Relaxed crystal structures

Li3Rh2H6 (I4/mmm), relaxed in r2SCAN:
{"group": "I4/mmm", "cell": {"a": 3.363, "c": 16.03}, "sites": [["Li", "2a", 0, 0, 0], ["Li", "4e", 0, 0, 0.1818], ["Rh", "4e", 0, 0, 0.4092], ["H", "4e", 0, 0, 0.304], ["H", "8g", 0, 0.5, 0.0765]]}

LiMgOsH6 (P-4m2), relaxed in r2SCAN:
{"group": "P-4m2", "cell": {"a": 4.762, "c": 6.556}, "sites": [["Li", "1a", 0, 0, 0], ["Li", "1c", 0.5, 0.5, 0.5], ["Mg", "1b", 0.5, 0.5, 0], ["Mg", "1d", 0, 0, 0.5], ["Os", "2g", 0, 0.5, 0.237], ["H", "2g", 0, 0.5, 0.4948], ["H", "2g", 0, 0.5, 0.9777], ["H", "8l", 0.2497, 0.2575, 0.2766]]}

LiMgIrH6 (F-43m), no spin, relaxed in r2SCAN:
{"group": "F-43m", "cell": {"a": 6.599}, "sites": [["Li", "4a", 0, 0, 0], ["Mg", "4b", 0.5, 0.5, 0.5], ["Ir", "4c", 0.25, 0.25, 0.25], ["H", "24g", 0.5002, 0.25, 0.25]]}

LiV3Au2H4 (P4/mmm), relaxed in r2SCAN:
{"group": "P4/mmm", "cell": {"a": 2.952, "c": 11.617}, "sites": [["Li", "1a", 0, 0, 0], ["Au", "2h", 0.5, 0.5, 0.1449], ["V", "2g", 0, 0, 0.3052], ["V", "1d", 0.5, 0.5, 0.5], ["H", "4i", 0, 0.5, 0.4035]]}

LiV3Au2H4 (P4/mmm), no spin, relaxed in r2SCAN:
{"group": "P4/mmm", "cell": {"a": 2.934, "c": 11.234}, "sites": [["Li", "1a", 0, 0, 0], ["Au", "2h", 0.5, 0.5, 0.1522], ["V", "2g", 0, 0, 0.3133], ["V", "1d", 0.5, 0.5, 0.5], ["H", "4i", 0, 0.5, 0.405]]}

LiV3Au2H4 (P4/mmm), relaxed in PBEsol:
{"group": "P4/mmm", "cell": {"a": 2.91, "c": 11.193}, "sites": [["Li", "1a", 0, 0, 0], ["Au", "2h", 0.5, 0.5, 0.1521], ["V", "2g", 0, 0, 0.3129], ["V", "1d", 0.5, 0.5, 0.5], ["H", "4i", 0, 0.5, 0.405]]}

LiTa3Au2H4 (P4/mmm), relaxed in r2SCAN:
{"group": "P4/mmm", "cell": {"a": 3.078, "c": 11.576}, "sites": [["Li", "1a", 0, 0, 0], ["Au", "2h", 0.5, 0.5, 0.1337], ["Ta", "2g", 0, 0, 0.2923], ["Ta", "1d", 0.5, 0.5, 0.5], ["H", "4i", 0, 0.5, 0.3954]]}

Li2V8Au3H7 (I-4m2), relaxed in r2SCAN:
{"group": "I-4m2", "cell": {"a": 3.239, "c": 39.773}, "sites": [["Au", "2a", 0, 0, 0], ["Li", "4e", 0, 0, 0.4647], ["Au", "4e", 0, 0, 0.0716], ["V", "4e", 0, 0, 0.3884], ["V", "4e", 0, 0, 0.1494], ["V", "4e", 0, 0, 0.3099], ["V", "4e", 0, 0, 0.23], ["H", "4f", 0, 0.5, 0.8683], ["H", "4f", 0, 0.5, 0.1701], ["H", "4f", 0, 0.5, 0.7901], ["H", "2c", 0, 0.5, 0.25]]}

Li2V8Au3H7 (I-4m2), relaxed in PBEsol:
{"group": "I-4m2", "cell": {"a": 3.15, "c": 39.707}, "sites": [["Au", "2a", 0, 0, 0], ["Li", "4e", 0, 0, 0.4634], ["Au", "4e", 0, 0, 0.074], ["V", "4e", 0, 0, 0.3859], ["V", "4e", 0, 0, 0.152], ["V", "4e", 0, 0, 0.3088], ["V", "4e", 0, 0, 0.2307], ["H", "4f", 0, 0.5, 0.8669], ["H", "4f", 0, 0.5, 0.1719], ["H", "4f", 0, 0.5, 0.7891], ["H", "2c", 0, 0.5, 0.25]]}

Li2V8Au3H7 (Cmme), relaxed in PBEsol:
{"group": "Cmme", "cell": {"a": 4.424, "b": 40.188, "c": 4.402}, "sites": [["Au", "4g", 0, 0.25, 0.2791], ["Li", "8m", 0, 0.2133, 0.7819], ["Au", "8m", 0, 0.1767, 0.2806], ["V", "8m", 0, 0.1347, 0.8137], ["V", "8m", 0, 0.098, 0.2573], ["V", "8m", 0, 0.0586, 0.7545], ["V", "8m", 0, 0.0194, 0.2512], ["H", "4a", 0.25, 0, 0], ["H", "8k", 0.25, 0.0397, 0.5], ["H", "8j", 0.25, 0.0791, 0], ["H", "8k", 0.25, 0.1209, 0.5]]}

Li2V8Au3H7 (I-4m2), relaxed in r2SCAN:
{"group": "I-4m2", "cell": {"a": 2.698, "c": 56.002}, "sites": [["Au", "2a", 0, 0, 0], ["Li", "4e", 0, 0, 0.4645], ["Au", "4e", 0, 0, 0.0717], ["V", "4e", 0, 0, 0.392], ["V", "4e", 0, 0, 0.1484], ["V", "4e", 0, 0, 0.3109], ["V", "4e", 0, 0, 0.2297], ["H", "4f", 0, 0.5, 0.128], ["H", "4f", 0, 0.5, 0.1687], ["H", "4f", 0, 0.5, 0.2094], ["H", "2c", 0, 0.5, 0.25]]}

Li2V8Au3H7 (I4mm), relaxed in PBEsol:
{"group": "I4mm", "cell": {"a": 2.699, "c": 52.88}, "sites": [["Au", "2a", 0, 0, 0], ["Au", "2a", 0, 0, 0.0755], ["Au", "2a", 0, 0, 0.925], ["Li", "2a", 0, 0, 0.5374], ["Li", "2a", 0, 0, 0.4628], ["V", "2a", 0, 0, 0.6152], ["V", "2a", 0, 0, 0.1559], ["V", "2a", 0, 0, 0.6945], ["V", "2a", 0, 0, 0.2329], ["V", "2a", 0, 0, 0.7714], ["V", "2a", 0, 0, 0.3101], ["V", "2a", 0, 0, 0.8492], ["V", "2a", 0, 0, 0.3869], ["H", "2a", 0, 0, 0.1212], ["H", "2a", 0, 0, 0.6566], ["H", "2a", 0, 0, 0.1944], ["H", "2a", 0, 0, 0.7327], ["H", "2a", 0, 0, 0.2715], ["H", "2a", 0, 0, 0.8103], ["H", "2a", 0, 0, 0.3487]]}

Li2V8Au3H7 (I4mm), relaxed in r2SCAN:
{"group": "I4mm", "cell": {"a": 2.697, "c": 53.995}, "sites": [["Au", "2a", 0, 0, 0], ["Au", "2a", 0, 0, 0.0746], ["Au", "2a", 0, 0, 0.9259], ["Li", "2a", 0, 0, 0.5371], ["Li", "2a", 0, 0, 0.4632], ["V", "2a", 0, 0, 0.6143], ["V", "2a", 0, 0, 0.155], ["V", "2a", 0, 0, 0.6942], ["V", "2a", 0, 0, 0.233], ["V", "2a", 0, 0, 0.7719], ["V", "2a", 0, 0, 0.311], ["V", "2a", 0, 0, 0.8503], ["V", "2a", 0, 0, 0.3878], ["H", "2a", 0, 0, 0.1206], ["H", "2a", 0, 0, 0.658], ["H", "2a", 0, 0, 0.1947], ["H", "2a", 0, 0, 0.7327], ["H", "2a", 0, 0, 0.2718], ["H", "2a", 0, 0, 0.8111], ["H", "2a", 0, 0, 0.3499]]}
